Relaxed surfaces of CdPdAs (I4/mmm)

Miller indices refer to the conventional cell with roughly a = 4.3 Å, c = 12.1 Å. A slab's termination, or an adsorbate's site, needn't be the most stable one. Unless it was free, the lattice is the bulk crystal's, which may come from another functional.

A (001) slab (6 As, 6 Cd and 6 Pd atoms), relaxed in r2SCAN:
18
Lattice="4.321 0 0 0 4.321 0 0 0 30.2254" pbc="T T F"
Cd 0 0 7.313
As 2.161 2.161 7.427
Pd 2.161 0 9.095
Pd 0 2.161 9.095
As 2.161 2.161 10.523
Cd 0 0 10.929
Cd 2.161 2.161 13.261
As 0 0 13.588
Pd 2.161 0 15.113
Pd 0 2.161 15.113
As 0 0 16.638
Cd 2.161 2.161 16.965
Cd 0 0 19.296
As 2.161 2.161 19.702
Pd 2.161 0 21.13
Pd 0 2.161 21.13
As 2.161 2.161 22.798
Cd 0 0 22.913

A (112) slab (10 As, 10 Cd and 10 Pd atoms), relaxed in r2SCAN:
30
Lattice="6.1109 0 0 0 6.7972 0 0 0 26.6555" pbc="T T F"
As 0 6.67 7.211
Cd 3.055 0.272 7.527
Pd 1.52 4.828 7.995
Pd 4.591 4.828 7.995
Cd 0 2.405 8.228
As 3.055 2.812 8.463
As 3.055 5.366 10.046
Cd 0 5.799 10.055
Pd 1.503 3.383 10.604
Pd 4.608 3.383 10.604
Cd 3.055 1.085 11.063
As 0 1.361 11.275
As 0 4.034 12.661
Cd 3.055 4.304 12.833
Pd 1.528 1.99 13.328
Pd 4.583 1.99 13.328
Cd 0 6.473 13.823
As 3.055 6.743 13.995
As 3.055 2.619 15.38
Cd 0 2.895 15.593
Pd 1.553 0.597 16.051
Pd 4.558 0.597 16.051
Cd 3.055 4.978 16.6
As 0 5.412 16.609
As 0 1.168 18.192
Cd 3.055 1.575 18.427
Pd 1.536 5.949 18.66
Pd 4.575 5.949 18.66
Cd 0 3.708 19.129
As 3.055 4.107 19.444

A (114) slab (10 As, 10 Cd and 10 Pd atoms), relaxed in r2SCAN:
30
Lattice="6.1109 0 0 3.0554 8.6144 0 0 0 23.4668" pbc="T T F"
As 3.055 3.13 7.344
Cd 6.111 7.516 7.311
As 3.055 7.647 7.43
Pd 1.497 1.157 7.56
Pd 4.614 1.157 7.56
Cd 6.111 3.447 7.59
Cd 3.055 5.044 9.201
As 6.111 5.379 9.476
As 6.111 0.9 9.615
Pd 4.538 7.471 9.682
Pd 7.684 7.471 9.682
Cd 3.055 1.321 9.82
Cd 6.111 2.992 11.369
As 3.055 3.168 11.731
Pd 4.583 5.308 11.733
Pd 7.639 5.308 11.733
As 6.111 7.447 11.735
Cd 3.055 7.624 12.098
Cd 3.055 0.68 13.647
Pd 1.483 3.144 13.785
Pd 4.628 3.144 13.785
As 6.111 1.101 13.852
As 3.055 5.237 13.991
Cd 6.111 5.572 14.266
Pd 1.497 0.845 15.906
Pd 4.614 0.845 15.906
Cd 3.055 7.168 15.876
As 6.111 2.969 16.036
As 6.111 7.486 16.122
Cd 3.055 3.1 16.155

A (116) slab (14 As, 14 Cd and 14 Pd atoms), relaxed in r2SCAN:
42
Lattice="6.1109 0 0 0 10.9949 0 0 0 25.9029" pbc="T T F"
Cd 0 5.881 7.416
As 3.055 5.971 7.517
Pd 1.573 8.03 8.04
Pd 4.538 8.03 8.04
As 0 10.019 8.185
Cd 3.055 10.29 8.478
Cd 3.055 3.272 8.932
As 0 3.33 9.081
Pd 1.513 5.47 9.763
Pd 4.598 5.47 9.763
As 3.055 7.444 10.053
Cd 0 7.903 10.29
Cd 0 0.5 10.412
As 3.055 0.81 10.707
Pd 1.483 2.821 11.259
Pd 4.627 2.821 11.259
As 0 4.906 11.726
Cd 3.055 5.07 12.073
Cd 3.055 9.127 12.202
As 0 9.259 12.569
Pd 1.528 0.338 12.951
Pd 4.583 0.338 12.951
As 3.055 2.411 13.334
Cd 0 2.543 13.701
Cd 0 6.6 13.83
As 3.055 6.764 14.177
Pd 1.572 8.849 14.644
Pd 4.539 8.849 14.644
As 0 10.86 15.196
Cd 3.055 0.176 15.491
Cd 3.055 3.767 15.613
As 0 4.227 15.849
Pd 1.543 6.2 16.14
Pd 4.568 6.2 16.14
As 3.055 8.341 16.822
Cd 0 8.399 16.971
Cd 0 1.38 17.425
As 3.055 1.651 17.718
Pd 1.482 3.64 17.862
Pd 4.628 3.64 17.862
As 0 5.7 18.386
Cd 3.055 5.789 18.486

A (110) slab (20 As, 20 Cd and 20 Pd atoms), relaxed in r2SCAN:
60
Lattice="6.1109 0 0 0 12.1434 0 0 0 29.6572" pbc="T T F"
As 0 7.43 7.288
As 3.055 10.785 7.288
Cd 3.055 8.131 7.472
Cd 0 10.084 7.472
Pd 1.56 6.189 8.788
Pd 4.551 6.189 8.788
Pd 1.495 12.026 8.788
Pd 4.616 12.026 8.788
As 0 1.512 10.142
Cd 3.055 1.826 10.063
Cd 0 4.245 10.063
As 3.055 4.56 10.142
Cd 0 7.955 10.224
Cd 3.055 10.26 10.224
As 3.055 7.555 10.427
As 0 10.66 10.427
Pd 1.544 0.023 11.801
Pd 4.567 0.023 11.801
Pd 1.511 6.049 11.801
Pd 4.6 6.049 11.801
Cd 0 1.861 13.231
Cd 3.055 4.211 13.231
As 3.055 1.533 13.291
As 0 4.538 13.291
As 0 7.591 13.298
As 3.055 10.624 13.298
Cd 3.055 7.921 13.357
Cd 0 10.294 13.357
Pd 1.528 0 14.829
Pd 4.583 0 14.829
Pd 1.528 6.072 14.829
Pd 4.583 6.072 14.829
Cd 3.055 1.849 16.3
Cd 0 4.222 16.3
As 0 1.519 16.359
As 3.055 4.553 16.359
As 3.055 7.605 16.366
Cd 0 7.932 16.426
Cd 3.055 10.283 16.426
As 0 10.61 16.366
Pd 1.544 6.095 17.856
Pd 4.567 6.095 17.856
Pd 1.511 12.121 17.856
Pd 4.6 12.121 17.856
As 3.055 1.483 19.23
As 0 4.589 19.23
Cd 0 1.883 19.434
Cd 3.055 4.188 19.434
As 0 7.583 19.515
As 3.055 10.632 19.515
Cd 3.055 7.898 19.595
Cd 0 10.317 19.595
Pd 1.56 0.117 20.869
Pd 4.551 0.117 20.869
Pd 1.495 5.955 20.869
Pd 4.616 5.955 20.869
Cd 3.055 2.059 22.185
Cd 0 4.013 22.185
As 0 1.358 22.369
As 3.055 4.713 22.369
